Relaxed structures from a DFT study of an adlayer of NH on Si-terminated C54-TiSi2(111)

They can include metastable forms and reference structures, such as a clean host or a free molecule. Learned potentials proposed many of the starting structures, and made any amorphous part.

A slab (H6N6Si48Ti24), relaxed in rev-vdW-DF2 with the first 30 atoms held:
84
Lattice="11.8869 0 0 -3.2621 11.4608 0 0 0 22.5" pbc="T T F"
Si 0.07 2.651 6
Si 6.014 2.651 6
Si 2.945 6.471 6
Si 8.889 6.471 6
Si -0.123 10.292 6
Si 5.82 10.292 6
Si 3.042 1.896 6.934
Si 8.986 1.896 6.934
Si -0.026 5.716 6.934
Si 5.917 5.716 6.934
Si 2.849 9.536 6.934
Si 8.792 9.536 6.934
Ti 5.072 0.384 7.256
Ti 11.016 0.384 7.256
Ti 2.004 4.204 7.256
Ti 7.947 4.204 7.256
Ti -1.065 8.024 7.256
Ti 4.879 8.024 7.256
Ti -0.968 3.448 8.19
Ti 4.975 3.448 8.19
Ti 1.907 7.269 8.19
Ti 7.85 7.269 8.19
Ti -1.162 11.089 8.19
Ti 4.782 11.089 8.19
Si 1.062 1.936 8.512
Si 7.005 1.936 8.512
Si 3.937 5.757 8.512
Si 9.88 5.757 8.512
Si 0.868 9.577 8.512
Si 6.812 9.577 8.512
Si 4.019 1.169 9.434
Si 9.932 1.2 9.43
Si 0.92 5.008 9.429
Si 6.891 5.009 9.432
Si -2.148 8.841 9.46
Si 3.813 8.82 9.451
Si 2.898 3.436 9.66
Si 8.851 3.458 9.688
Si -0.165 7.291 9.718
Si 5.789 7.254 9.685
Si 2.731 11.063 9.722
Si 8.649 11.103 9.667
Si 5.675 10.319 10.53
Si 5.929 2.698 10.636
Si -0.048 2.724 10.661
Si 2.852 6.521 10.651
Si 8.798 6.59 10.685
Si -0.225 10.366 10.687
Ti 1.975 1.173 10.99
Ti -1.091 5.001 11.036
Ti 4.871 4.963 11.009
Ti 7.941 1.128 11.09
Ti 1.793 8.783 11.055
Ti 7.693 8.848 11.057
Ti 5 0.374 11.93
Ti 10.879 0.4 11.869
Ti 1.946 4.156 11.901
Ti 7.897 4.225 11.93
Ti 4.819 8.027 11.892
Ti -1.104 8.075 11.989
Si 3.931 2.695 12.127
Si 0.88 6.49 12.134
Si -2.256 10.427 12.148
Si 9.889 2.742 12.188
Si 6.802 6.547 12.179
Si 3.662 10.293 12.261
Si 6.036 10.149 12.875
Si 0.748 2.194 13.017
Si 6.608 2.353 13.002
Si 3.651 6.044 13.021
Si 9.564 6.105 13.047
N 0.927 8.229 13.037
Si 0.513 10.001 13.174
N 4.918 1.932 13.449
N 10.908 1.907 13.445
N 1.907 5.703 13.415
N -1.256 9.698 13.449
N 7.842 5.764 13.459
H 1.497 7.928 13.833
H 10.591 1.724 14.398
H 4.597 1.797 14.408
H 1.577 5.493 14.361
H 7.52 5.611 14.416
H -1.617 9.46 14.375

A slab (H6N6Si48Ti24), relaxed in rev-vdW-DF2 with the first 30 atoms held:
84
Lattice="11.8869 0 0 -3.2621 11.4608 0 0 0 22.5" pbc="T T F"
Si 0.07 2.651 6
Si 6.014 2.651 6
Si 2.945 6.471 6
Si 8.889 6.471 6
Si -0.123 10.292 6
Si 5.82 10.292 6
Si 3.042 1.896 6.934
Si 8.986 1.896 6.934
Si -0.026 5.716 6.934
Si 5.917 5.716 6.934
Si 2.849 9.536 6.934
Si 8.792 9.536 6.934
Ti 5.072 0.384 7.256
Ti 11.016 0.384 7.256
Ti 2.004 4.204 7.256
Ti 7.947 4.204 7.256
Ti -1.065 8.024 7.256
Ti 4.879 8.024 7.256
Ti -0.968 3.448 8.19
Ti 4.975 3.448 8.19
Ti 1.907 7.269 8.19
Ti 7.85 7.269 8.19
Ti -1.162 11.089 8.19
Ti 4.782 11.089 8.19
Si 1.062 1.936 8.512
Si 7.005 1.936 8.512
Si 3.937 5.757 8.512
Si 9.88 5.757 8.512
Si 0.868 9.577 8.512
Si 6.812 9.577 8.512
Si 9.928 1.225 9.408
Si 6.889 5.006 9.443
Si -2.131 8.847 9.434
Si 4.001 1.2 9.451
Si 0.928 5.016 9.459
Si 3.825 8.825 9.453
Si 8.874 3.445 9.711
Si 2.925 3.453 9.715
Si 5.782 7.237 9.714
Si -0.168 7.285 9.721
Si 2.73 11.066 9.72
Si 8.608 11.095 9.659
Si -0.08 2.695 10.533
Si 8.784 6.486 10.544
Si 5.939 2.696 10.634
Si 5.72 10.331 10.625
Si 2.841 6.538 10.688
Si -0.241 10.396 10.676
Ti 7.948 1.147 11.026
Ti 4.862 4.943 11.03
Ti 7.726 8.762 10.996
Ti 1.966 1.222 11.093
Ti -1.091 4.987 11.107
Ti 1.775 8.818 11.062
Ti 4.969 0.373 11.9
Ti 1.945 4.192 11.936
Ti 7.856 4.193 11.88
Ti 4.822 8.002 11.947
Ti 10.82 0.361 12.004
Ti -1.165 8.066 11.964
Si 3.952 2.628 12.126
Si 0.846 6.548 12.14
Si 3.73 10.279 12.1
Si -2.292 10.375 12.059
Si 6.74 6.434 12.183
Si 9.797 2.724 12.256
Si 0.261 2.538 12.866
Si 9.093 6.348 12.902
N 6.969 0.449 13.016
Si 6.509 2.257 12.992
N 4.052 4.281 13.041
N 0.849 8.276 13.032
Si 6.361 9.626 13.056
Si 0.422 10.051 13.148
Si 3.628 6.084 13.158
N 1.852 5.775 13.411
N -1.336 9.722 13.423
H 4.638 4.022 13.849
N 6.909 11.086 13.754
H 1.359 7.979 13.87
H 7.284 0.248 13.974
H 1.499 5.489 14.329
H -1.716 9.521 14.35
H 9.778 0.093 14.573

A slab (H9N9Si48Ti24), relaxed in rev-vdW-DF2 with the first 30 atoms held:
90
Lattice="11.8869 0 0 -3.2621 11.4608 0 0 0 22.5" pbc="T T F"
Si 0.07 2.651 6
Si 6.014 2.651 6
Si 2.945 6.471 6
Si 8.889 6.471 6
Si -0.123 10.292 6
Si 5.82 10.292 6
Si 3.042 1.896 6.934
Si 8.986 1.896 6.934
Si -0.026 5.716 6.934
Si 5.917 5.716 6.934
Si 2.849 9.536 6.934
Si 8.792 9.536 6.934
Ti 5.072 0.384 7.256
Ti 11.016 0.384 7.256
Ti 2.004 4.204 7.256
Ti 7.947 4.204 7.256
Ti -1.065 8.024 7.256
Ti 4.879 8.024 7.256
Ti -0.968 3.448 8.19
Ti 4.975 3.448 8.19
Ti 1.907 7.269 8.19
Ti 7.85 7.269 8.19
Ti -1.162 11.089 8.19
Ti 4.782 11.089 8.19
Si 1.062 1.936 8.512
Si 7.005 1.936 8.512
Si 3.937 5.757 8.512
Si 9.88 5.757 8.512
Si 0.868 9.577 8.512
Si 6.812 9.577 8.512
Si 3.994 1.205 9.442
Si 9.924 1.211 9.411
Si 0.949 5.016 9.439
Si 6.89 5.006 9.436
Si -2.147 8.832 9.446
Si 3.814 8.82 9.447
Si 8.873 3.436 9.692
Si 2.927 3.457 9.704
Si -0.175 7.281 9.712
Si 5.794 7.256 9.714
Si 2.712 11.084 9.694
Si 8.608 11.095 9.652
Si -0.062 2.667 10.541
Si 5.932 2.717 10.613
Si 2.857 6.535 10.669
Si 8.81 6.523 10.67
Si 5.684 10.324 10.67
Si -0.227 10.383 10.671
Ti 7.933 1.159 11.043
Ti 1.775 8.807 11.043
Ti 7.707 8.786 11.029
Ti 1.977 1.205 11.073
Ti -1.062 4.942 11.052
Ti 4.865 4.973 11.05
Ti 4.957 0.38 11.887
Ti 1.942 4.18 11.914
Ti 7.891 4.163 11.882
Ti 4.763 7.919 11.929
Ti 10.89 0.391 11.987
Ti -1.114 8.05 11.994
Si -2.257 10.362 12.038
Si 3.946 2.635 12.11
Si 0.872 6.528 12.084
Si 3.684 10.326 12.11
Si 9.84 2.695 12.222
Si 6.827 6.495 12.176
Si 0.318 2.524 12.882
N 6.919 0.591 12.985
Si 6.45 2.331 12.981
Si 9.595 6.027 13.027
N 0.872 8.275 13.025
N 4.047 4.259 13.061
N 6.977 8.159 13.099
Si 6.398 9.81 13.077
Si 3.606 6.038 13.181
Si 0.443 10.047 13.154
N 7.863 5.652 13.424
N 1.824 5.756 13.394
N 4.682 9.578 13.415
N -1.322 9.714 13.423
N 7.224 11.075 13.824
H 7.295 0.326 13.902
H 4.609 3.98 13.879
H 1.349 7.938 13.866
H 7.572 7.914 13.9
H 1.435 5.458 14.292
H 4.329 9.292 14.332
H 7.55 5.453 14.377
H -1.713 9.589 14.359
H 10.207 0.121 14.666

A slab (H9N9Si48Ti24), relaxed in rev-vdW-DF2 with the first 30 atoms held:
90
Lattice="11.8869 0 0 -3.2621 11.4608 0 0 0 22.5" pbc="T T F"
Si 0.07 2.651 6
Si 6.014 2.651 6
Si 2.945 6.471 6
Si 8.889 6.471 6
Si -0.123 10.292 6
Si 5.82 10.292 6
Si 3.042 1.896 6.934
Si 8.986 1.896 6.934
Si -0.026 5.716 6.934
Si 5.917 5.716 6.934
Si 2.849 9.536 6.934
Si 8.792 9.536 6.934
Ti 5.072 0.384 7.256
Ti 11.016 0.384 7.256
Ti 2.004 4.204 7.256
Ti 7.947 4.204 7.256
Ti -1.065 8.024 7.256
Ti 4.879 8.024 7.256
Ti -0.968 3.448 8.19
Ti 4.975 3.448 8.19
Ti 1.907 7.269 8.19
Ti 7.85 7.269 8.19
Ti -1.162 11.089 8.19
Ti 4.782 11.089 8.19
Si 1.062 1.936 8.512
Si 7.005 1.936 8.512
Si 3.937 5.757 8.512
Si 9.88 5.757 8.512
Si 0.868 9.577 8.512
Si 6.812 9.577 8.512
Si 3.974 1.197 9.43
Si 9.934 1.211 9.405
Si 0.955 5.021 9.44
Si 6.885 5.004 9.434
Si 3.808 8.847 9.443
Si -2.138 8.819 9.45
Si 8.879 3.436 9.692
Si 2.932 3.455 9.713
Si -0.147 7.263 9.738
Si 5.801 7.257 9.715
Si 2.706 11.113 9.731
Si 8.617 11.083 9.662
Si -0.065 2.664 10.545
Si 5.914 2.725 10.615
Si 2.867 6.54 10.619
Si 8.789 6.498 10.67
Si -0.226 10.342 10.689
Si 5.701 10.333 10.658
Ti 1.962 1.189 11.048
Ti 7.956 1.179 11.034
Ti 7.718 8.783 11.03
Ti -1.052 4.943 11.075
Ti 4.871 4.995 11.062
Ti 1.792 8.8 11.064
Ti 1.899 4.213 11.876
Ti 7.874 4.16 11.877
Ti 4.744 7.944 11.903
Ti 4.93 0.368 12.035
Ti 10.915 0.388 11.994
Ti -1.194 7.962 11.957
Si 3.918 2.669 12.096
Si 0.905 6.486 12.099
Si -2.239 10.325 12.053
Si 3.711 10.36 12.1
Si 9.84 2.693 12.222
Si 6.812 6.501 12.197
N 6.981 0.623 12.935
Si 0.317 2.556 12.893
Si 6.439 2.353 12.984
N 3.868 4.289 13.029
Si 9.562 5.977 13.041
Si 3.384 6.079 13.006
N 0.929 8.065 13.121
N 6.995 8.149 13.118
Si 0.42 9.791 13.128
Si 6.414 9.8 13.079
N 7.832 5.626 13.436
N -1.312 9.607 13.426
N 4.693 9.578 13.396
N 7.229 11.07 13.829
H 7.3 0.363 13.877
H 7.607 7.915 13.91
N 1.23 10.999 13.95
H 4.19 4.084 13.985
H 1.383 7.811 14.012
H 4.314 9.338 14.317
H 7.512 5.408 14.383
H -1.709 9.466 14.357
H 4.026 0.084 14.678
H 10.191 0.124 14.658

A slab (H9N9Si48Ti24), relaxed in rev-vdW-DF2 with the first 30 atoms held:
90
Lattice="11.8869 0 0 -3.2621 11.4608 0 0 0 22.5" pbc="T T F"
Si 0.07 2.651 6
Si 6.014 2.651 6
Si 2.945 6.471 6
Si 8.889 6.471 6
Si -0.123 10.292 6
Si 5.82 10.292 6
Si 3.042 1.896 6.934
Si 8.986 1.896 6.934
Si -0.026 5.716 6.934
Si 5.917 5.716 6.934
Si 2.849 9.536 6.934
Si 8.792 9.536 6.934
Ti 5.072 0.384 7.256
Ti 11.016 0.384 7.256
Ti 2.004 4.204 7.256
Ti 7.947 4.204 7.256
Ti -1.065 8.024 7.256
Ti 4.879 8.024 7.256
Ti -0.968 3.448 8.19
Ti 4.975 3.448 8.19
Ti 1.907 7.269 8.19
Ti 7.85 7.269 8.19
Ti -1.162 11.089 8.19
Ti 4.782 11.089 8.19
Si 1.062 1.936 8.512
Si 7.005 1.936 8.512
Si 3.937 5.757 8.512
Si 9.88 5.757 8.512
Si 0.868 9.577 8.512
Si 6.812 9.577 8.512
Si 3.998 1.179 9.428
Si 9.956 1.186 9.439
Si 0.948 4.99 9.437
Si 6.869 5.01 9.442
Si -2.136 8.808 9.434
Si 3.809 8.83 9.438
Si 2.911 3.434 9.689
Si 8.847 3.453 9.688
Si -0.156 7.234 9.669
Si 5.773 7.293 9.704
Si 2.691 11.096 9.659
Si 8.674 11.075 9.701
Si -0.237 10.324 10.65
Si 0.007 2.711 10.665
Si 5.899 2.726 10.683
Si 2.845 6.539 10.68
Si 8.791 6.539 10.662
Si 5.741 10.387 10.676
Ti 1.995 1.13 11.025
Ti 7.902 1.167 10.999
Ti -1.089 4.961 11.014
Ti 4.832 4.979 11.016
Ti 1.766 8.776 10.979
Ti 7.726 8.809 11.052
Ti 10.975 0.334 11.928
Ti 4.977 0.375 11.911
Ti 1.939 4.171 11.912
Ti -1.125 7.952 11.877
Ti 7.914 4.177 11.95
Ti 4.819 8.06 11.978
Si 9.883 2.666 12.065
Si 6.785 6.521 12.077
Si 3.699 10.389 12.062
Si 3.927 2.723 12.199
Si 0.86 6.506 12.18
Si -2.19 10.271 12.168
N 1.213 0.535 13.027
Si 6.71 2.189 13.042
N 9.933 4.392 12.994
Si 3.635 6.033 13.041
N 6.811 8.259 13.021
Si 0.605 9.776 13.004
Si 0.744 2.273 13.143
Si 9.521 6.139 13.141
Si 6.408 10.017 13.169
N 4.963 1.901 13.449
N 10.855 1.929 13.38
N 1.9 5.729 13.45
N 7.744 5.788 13.394
N -1.136 9.479 13.422
N 4.637 9.7 13.419
H 1.826 0.244 13.795
H 10.468 4.056 13.799
H 7.298 7.908 13.85
H 10.482 1.655 14.291
H 7.37 5.5 14.302
H 4.249 9.501 14.343
H 4.66 1.761 14.415
H 1.593 5.577 14.411
H -1.442 9.253 14.371

A slab (H9N9Si48Ti24), relaxed in rev-vdW-DF2 with the first 30 atoms held:
90
Lattice="11.8869 0 0 -3.2621 11.4608 0 0 0 22.5" pbc="T T F"
Si 0.07 2.651 6
Si 6.014 2.651 6
Si 2.945 6.471 6
Si 8.889 6.471 6
Si -0.123 10.292 6
Si 5.82 10.292 6
Si 3.042 1.896 6.934
Si 8.986 1.896 6.934
Si -0.026 5.716 6.934
Si 5.917 5.716 6.934
Si 2.849 9.536 6.934
Si 8.792 9.536 6.934
Ti 5.072 0.384 7.256
Ti 11.016 0.384 7.256
Ti 2.004 4.204 7.256
Ti 7.947 4.204 7.256
Ti -1.065 8.024 7.256
Ti 4.879 8.024 7.256
Ti -0.968 3.448 8.19
Ti 4.975 3.448 8.19
Ti 1.907 7.269 8.19
Ti 7.85 7.269 8.19
Ti -1.162 11.089 8.19
Ti 4.782 11.089 8.19
Si 1.062 1.936 8.512
Si 7.005 1.936 8.512
Si 3.937 5.757 8.512
Si 9.88 5.757 8.512
Si 0.868 9.577 8.512
Si 6.812 9.577 8.512
Si 4.012 1.208 9.44
Si 9.938 1.189 9.433
Si 0.95 5.008 9.434
Si 6.882 5.001 9.437
Si -2.155 8.828 9.44
Si 3.815 8.824 9.441
Si -0.186 7.257 9.65
Si 8.878 3.42 9.691
Si 2.93 3.453 9.723
Si 5.799 7.258 9.715
Si 2.709 11.091 9.687
Si 8.66 11.114 9.737
Si -0.028 2.714 10.633
Si 5.924 2.712 10.618
Si -0.252 10.361 10.649
Si 2.848 6.524 10.666
Si 8.769 6.523 10.653
Si 5.704 10.326 10.685
Ti -1.104 4.96 10.97
Ti 1.757 8.79 10.987
Ti 2.014 1.2 11.081
Ti 7.935 1.169 11.056
Ti 4.855 4.976 11.07
Ti 7.726 8.807 11.08
Ti 4.976 0.385 11.89
Ti 7.902 4.147 11.879
Ti 1.916 4.198 11.93
Ti 4.734 7.906 11.911
Ti -1.133 7.988 11.901
Ti 10.892 0.348 12.05
Si 3.953 2.649 12.136
Si 0.847 6.541 12.072
Si 3.683 10.329 12.06
Si -2.188 10.362 12.138
Si 9.938 2.708 12.221
Si 6.826 6.492 12.188
N 1.021 0.631 12.985
N 6.905 0.585 12.983
Si 6.45 2.335 12.998
Si 0.462 2.378 13.019
Si 9.608 6.006 13
Si 0.576 9.856 13.033
N 4.029 4.275 13.081
N 6.938 8.153 13.125
Si 6.307 9.789 13.122
Si 3.558 6.052 13.184
N 7.879 5.646 13.42
N 1.776 5.767 13.401
N 4.588 9.534 13.396
N -1.181 9.554 13.41
H 7.285 0.314 13.897
H 1.378 0.39 13.918
H 4.563 4.006 13.921
H 7.513 7.914 13.943
N 7.074 11.05 13.899
H 1.385 5.567 14.324
H 4.176 9.266 14.293
H 7.58 5.432 14.375
H -1.509 9.369 14.361
H 10.005 0.115 14.708

A slab (H12N12Si48Ti24), relaxed in rev-vdW-DF2 with the first 30 atoms held:
96
Lattice="11.8869 0 0 -3.2621 11.4608 0 0 0 22.5" pbc="T T F"
Si 0.07 2.651 6
Si 6.014 2.651 6
Si 2.945 6.471 6
Si 8.889 6.471 6
Si -0.123 10.292 6
Si 5.82 10.292 6
Si 3.042 1.896 6.934
Si 8.986 1.896 6.934
Si -0.026 5.716 6.934
Si 5.917 5.716 6.934
Si 2.849 9.536 6.934
Si 8.792 9.536 6.934
Ti 5.072 0.384 7.256
Ti 11.016 0.384 7.256
Ti 2.004 4.204 7.256
Ti 7.947 4.204 7.256
Ti -1.065 8.024 7.256
Ti 4.879 8.024 7.256
Ti -0.968 3.448 8.19
Ti 4.975 3.448 8.19
Ti 1.907 7.269 8.19
Ti 7.85 7.269 8.19
Ti -1.162 11.089 8.19
Ti 4.782 11.089 8.19
Si 1.062 1.936 8.512
Si 7.005 1.936 8.512
Si 3.937 5.757 8.512
Si 9.88 5.757 8.512
Si 0.868 9.577 8.512
Si 6.812 9.577 8.512
Si 3.996 1.197 9.421
Si 9.942 1.177 9.442
Si 0.935 4.971 9.432
Si 6.916 5.002 9.379
Si 3.826 8.81 9.443
Si -2.114 8.821 9.469
Si 8.851 3.42 9.749
Si 2.954 3.47 9.707
Si -0.125 7.24 9.694
Si 5.802 7.271 9.682
Si 2.66 11.04 9.699
Si 8.69 11.068 9.767
Si -0.049 2.676 10.62
Si 5.858 2.683 10.581
Si 2.852 6.479 10.637
Si 8.7 6.456 10.618
Si 5.684 10.287 10.603
Si -0.301 10.294 10.832
Ti 7.854 1.092 10.949
Ti 4.929 5.056 10.867
Ti 1.789 8.749 10.949
Ti -1.084 5.032 11.041
Ti 2.026 1.219 11.118
Ti 7.761 8.802 11.12
Ti 4.899 0.585 11.837
Ti -1.214 7.897 11.848
Ti 1.945 4.011 11.94
Ti 7.66 4.163 11.939
Ti 4.729 7.918 11.909
Ti 10.906 0.47 11.988
Si 0.973 6.468 12.128
Si 6.851 6.545 12.223
Si 9.612 2.635 12.321
Si 3.533 10.293 12.346
N 3.402 2.12 12.668
Si 4.669 3.392 12.653
N 0.902 0.579 12.773
N 9.178 9.023 12.816
Si -1.716 10.446 12.804
Si 6.392 9.794 13.001
N 0.726 8.065 13.13
Si 0.829 9.844 13.123
Si 9.738 5.678 13.23
Si 3.852 5.794 13.179
Si -0.364 3.713 13.342
Si 7.443 1.891 13.371
N 2.03 5.613 13.377
N 7.953 5.746 13.493
N 4.71 9.478 13.454
H 3.081 1.803 13.597
N 6.172 3.181 13.614
N 2.236 10.743 13.608
H 0.891 1.107 13.656
H 8.806 8.719 13.721
N 7.009 11.15 13.786
H 0.964 7.722 14.075
N -0.511 10.41 14.081
H 1.66 5.442 14.319
H 7.577 5.569 14.43
H 4.442 9.239 14.412
H 9.706 0.201 14.472
H 6.175 3.656 14.523
N -1.189 4.91 14.469
H 2.417 11.227 14.498
H -0.746 9.894 14.934
H 10.406 4.623 15.406

A slab (H12N12Si48Ti24), relaxed in rev-vdW-DF2 with the first 30 atoms held:
96
Lattice="11.8869 0 0 -3.2621 11.4608 0 0 0 22.5" pbc="T T F"
Si 0.07 2.651 6
Si 6.014 2.651 6
Si 2.945 6.471 6
Si 8.889 6.471 6
Si -0.123 10.292 6
Si 5.82 10.292 6
Si 3.042 1.896 6.934
Si 8.986 1.896 6.934
Si -0.026 5.716 6.934
Si 5.917 5.716 6.934
Si 2.849 9.536 6.934
Si 8.792 9.536 6.934
Ti 5.072 0.384 7.256
Ti 11.016 0.384 7.256
Ti 2.004 4.204 7.256
Ti 7.947 4.204 7.256
Ti -1.065 8.024 7.256
Ti 4.879 8.024 7.256
Ti -0.968 3.448 8.19
Ti 4.975 3.448 8.19
Ti 1.907 7.269 8.19
Ti 7.85 7.269 8.19
Ti -1.162 11.089 8.19
Ti 4.782 11.089 8.19
Si 1.062 1.936 8.512
Si 7.005 1.936 8.512
Si 3.937 5.757 8.512
Si 9.88 5.757 8.512
Si 0.868 9.577 8.512
Si 6.812 9.577 8.512
Si 9.942 1.177 9.425
Si 0.943 4.998 9.439
Si 6.919 4.981 9.384
Si -2.113 8.833 9.445
Si 3.845 8.825 9.409
Si 4.016 1.196 9.464
Si 8.851 3.435 9.738
Si 2.942 3.462 9.7
Si -0.133 7.237 9.684
Si 5.804 7.262 9.664
Si 2.675 11.075 9.763
Si 8.687 11.087 9.763
Si -0.074 2.724 10.629
Si 2.81 6.446 10.63
Si 8.71 6.469 10.616
Si -0.299 10.317 10.622
Si 5.716 10.291 10.617
Si 5.818 2.624 10.671
Ti 4.932 5.044 10.845
Ti 1.817 8.774 10.876
Ti 7.927 1.123 11.005
Ti -1.079 5.057 11.034
Ti 1.954 1.257 11.057
Ti 7.82 8.823 11.133
Ti 1.902 4.113 11.936
Ti -1.202 7.898 11.856
Ti 4.691 7.87 11.874
Ti 10.909 0.461 12.006
Ti 7.628 4.122 11.975
Ti 4.657 0.448 12.069
Si 9.751 2.7 12.186
Si 6.877 6.565 12.214
Si 1.05 6.742 12.403
Si 3.612 10.21 12.387
Si -1.588 10.568 12.628
N 3.263 2.232 12.656
Si 4.568 3.463 12.691
N 0.908 0.638 12.763
N -2.561 9.13 12.8
Si 6.512 9.712 13.046
Si 6.748 1.7 13.088
Si 9.714 5.624 13.207
Si 3.909 5.779 13.233
Si 1.036 9.411 13.183
Si -0.338 3.745 13.368
N 2.081 5.635 13.424
N 4.844 9.344 13.444
N 7.947 5.732 13.498
H 0.892 1.179 13.637
H 2.852 1.996 13.571
N 6.12 3.318 13.59
N -0.151 10.675 13.616
N 0.297 7.87 13.665
N 2.399 10.419 13.705
H 8.999 8.933 13.753
N 7.021 11.147 13.784
H 1.742 5.477 14.378
H 7.571 5.587 14.44
H 4.546 9.101 14.391
H 9.701 0.185 14.461
N -1.211 4.934 14.484
H 6.164 3.619 14.568
H -0.1 7.562 14.565
H 2.565 10.928 14.584
H -0.166 11.056 14.566
H 10.36 4.623 15.406

A slab (H12N12Si48Ti24), relaxed in rev-vdW-DF2 with the first 30 atoms held:
96
Lattice="11.8869 0 0 -3.2621 11.4608 0 0 0 22.5" pbc="T T F"
Si 0.07 2.651 6
Si 6.014 2.651 6
Si 2.945 6.471 6
Si 8.889 6.471 6
Si -0.123 10.292 6
Si 5.82 10.292 6
Si 3.042 1.896 6.934
Si 8.986 1.896 6.934
Si -0.026 5.716 6.934
Si 5.917 5.716 6.934
Si 2.849 9.536 6.934
Si 8.792 9.536 6.934
Ti 5.072 0.384 7.256
Ti 11.016 0.384 7.256
Ti 2.004 4.204 7.256
Ti 7.947 4.204 7.256
Ti -1.065 8.024 7.256
Ti 4.879 8.024 7.256
Ti -0.968 3.448 8.19
Ti 4.975 3.448 8.19
Ti 1.907 7.269 8.19
Ti 7.85 7.269 8.19
Ti -1.162 11.089 8.19
Ti 4.782 11.089 8.19
Si 1.062 1.936 8.512
Si 7.005 1.936 8.512
Si 3.937 5.757 8.512
Si 9.88 5.757 8.512
Si 0.868 9.577 8.512
Si 6.812 9.577 8.512
Si 3.976 1.202 9.413
Si 9.941 1.166 9.44
Si 0.928 4.995 9.442
Si 6.91 5.009 9.372
Si -2.14 8.837 9.447
Si 3.835 8.826 9.422
Si 8.819 3.412 9.709
Si 2.946 3.469 9.684
Si -0.183 7.248 9.71
Si 5.781 7.263 9.671
Si 2.662 11.055 9.678
Si 8.706 11.104 9.819
Si 5.812 2.639 10.545
Si -0.031 2.677 10.625
Si 2.857 6.476 10.63
Si 5.709 10.315 10.619
Si 8.735 6.452 10.657
Si -0.263 10.306 10.715
Ti 4.915 5.042 10.85
Ti 7.84 1.087 10.922
Ti 1.811 8.763 10.908
Ti -1.103 4.952 11.053
Ti 7.738 8.762 11.073
Ti 2.027 1.227 11.167
Ti 4.873 0.582 11.831
Ti 2.118 4.117 11.926
Ti 7.552 4.11 11.903
Ti 4.714 7.939 11.907
Ti -1.17 7.954 12.028
Ti 11.009 0.5 12.146
Si 0.995 6.488 12.131
Si 9.493 2.667 12.243
Si 6.817 6.512 12.204
Si 3.572 10.4 12.313
Si 4.679 3.408 12.638
N 9.056 9.197 12.642
N 3.455 2.107 12.664
Si -1.612 10.433 12.672
N 1.077 0.556 12.928
Si -0.039 3.558 13.003
Si 6.359 9.743 12.977
Si 9.678 5.714 13.125
Si 1.168 9.587 13.06
Si 3.899 5.833 13.228
Si 7.397 1.847 13.373
N 2.075 5.749 13.4
N 7.897 5.661 13.447
N 4.666 9.513 13.438
N 10.746 2.221 13.469
H 3.127 1.837 13.602
N 6.153 3.161 13.604
H 8.724 8.98 13.591
N 2.221 10.895 13.577
H 1.125 1.038 13.832
N -0.427 9.749 13.772
N -1.491 7.021 13.932
N 7.09 10.973 13.864
H 1.699 5.551 14.33
H 10.519 2.021 14.448
H 7.556 5.534 14.405
H 4.388 9.286 14.395
H 6.189 3.665 14.495
H 2.419 11.346 14.479
H -2.045 7.52 14.641
H 6.514 11.433 14.579
H -0.675 9.329 14.668

A slab (H12N12Si48Ti24), relaxed in rev-vdW-DF2 with the first 30 atoms held:
96
Lattice="11.8869 0 0 -3.2621 11.4608 0 0 0 22.5" pbc="T T F"
Si 0.07 2.651 6
Si 6.014 2.651 6
Si 2.945 6.471 6
Si 8.889 6.471 6
Si -0.123 10.292 6
Si 5.82 10.292 6
Si 3.042 1.896 6.934
Si 8.986 1.896 6.934
Si -0.026 5.716 6.934
Si 5.917 5.716 6.934
Si 2.849 9.536 6.934
Si 8.792 9.536 6.934
Ti 5.072 0.384 7.256
Ti 11.016 0.384 7.256
Ti 2.004 4.204 7.256
Ti 7.947 4.204 7.256
Ti -1.065 8.024 7.256
Ti 4.879 8.024 7.256
Ti -0.968 3.448 8.19
Ti 4.975 3.448 8.19
Ti 1.907 7.269 8.19
Ti 7.85 7.269 8.19
Ti -1.162 11.089 8.19
Ti 4.782 11.089 8.19
Si 1.062 1.936 8.512
Si 7.005 1.936 8.512
Si 3.937 5.757 8.512
Si 9.88 5.757 8.512
Si 0.868 9.577 8.512
Si 6.812 9.577 8.512
Si 3.996 1.195 9.432
Si 9.944 1.171 9.445
Si 0.938 4.977 9.439
Si 6.917 4.995 9.38
Si 3.837 8.819 9.413
Si -2.101 8.831 9.457
Si 2.951 3.474 9.714
Si -0.128 7.23 9.698
Si 5.794 7.27 9.669
Si 2.666 11.057 9.711
Si 8.857 3.415 9.755
Si 8.701 11.075 9.769
Si -0.052 2.677 10.622
Si 5.846 2.662 10.597
Si 2.814 6.458 10.636
Si 8.707 6.46 10.608
Si 5.699 10.29 10.61
Si -0.274 10.297 10.775
Ti 4.927 5.056 10.859
Ti 1.815 8.776 10.883
Ti 7.86 1.09 10.956
Ti -1.084 5.031 11.039
Ti 2.021 1.227 11.122
Ti 7.788 8.803 11.122
Ti 4.861 0.554 11.868
Ti 1.884 4.094 11.929
Ti 7.644 4.151 11.939
Ti -1.208 7.887 11.855
Ti 4.686 7.902 11.896
Ti 10.929 0.462 12.003
Si 6.853 6.553 12.204
Si 9.621 2.63 12.327
Si 1.062 6.649 12.38
Si 3.513 10.247 12.374
N 3.409 2.123 12.689
Si 4.685 3.383 12.657
N 0.94 0.572 12.796
N 9.219 9.045 12.797
Si -1.639 10.451 12.787
Si 6.411 9.768 13.002
Si 9.707 5.632 13.213
Si 3.943 5.747 13.204
Si 0.903 9.461 13.227
Si 7.45 1.864 13.374
Si -0.368 3.726 13.357
N 2.134 5.569 13.439
N 4.731 9.436 13.45
N 7.934 5.751 13.486
H 3.029 1.901 13.621
N 6.196 3.168 13.608
N 0.363 7.803 13.616
N 2.213 10.624 13.614
H 0.886 1.106 13.673
H 8.888 8.78 13.732
N 7.009 11.14 13.779
N -0.435 10.322 14.029
H 1.805 5.449 14.402
H 7.555 5.59 14.424
H 4.467 9.184 14.406
H 9.714 0.189 14.474
H 6.202 3.643 14.516
N -1.223 4.914 14.48
H -0.041 7.495 14.514
H 2.412 11.11 14.503
H -0.171 11.208 14.468
H 10.345 4.602 15.4
